Relaxed surfaces of NaH (Fm-3m)

Miller indices refer to the conventional cell with roughly a = 4.8 Å. A slab's termination, or an adsorbate's site, needn't be the most stable one. Unless it was free, the lattice is the bulk crystal's, which may come from another functional.

A (100) slab (7 H and 7 Na atoms), relaxed in r2SCAN:
14
Lattice="3.3907 0 0 0 3.3907 0 0 0 29.2055" pbc="T T F"
Na 0 0 7.415
H 1.695 1.695 7.394
H 0 0 9.802
Na 1.695 1.695 9.8
Na 0 0 12.201
H 1.695 1.695 12.201
H 0 0 14.603
Na 1.695 1.695 14.603
Na 0 0 17.004
H 1.695 1.695 17.004
H 0 0 19.403
Na 1.695 1.695 19.405
Na 0 0 21.791
H 1.695 1.695 21.811
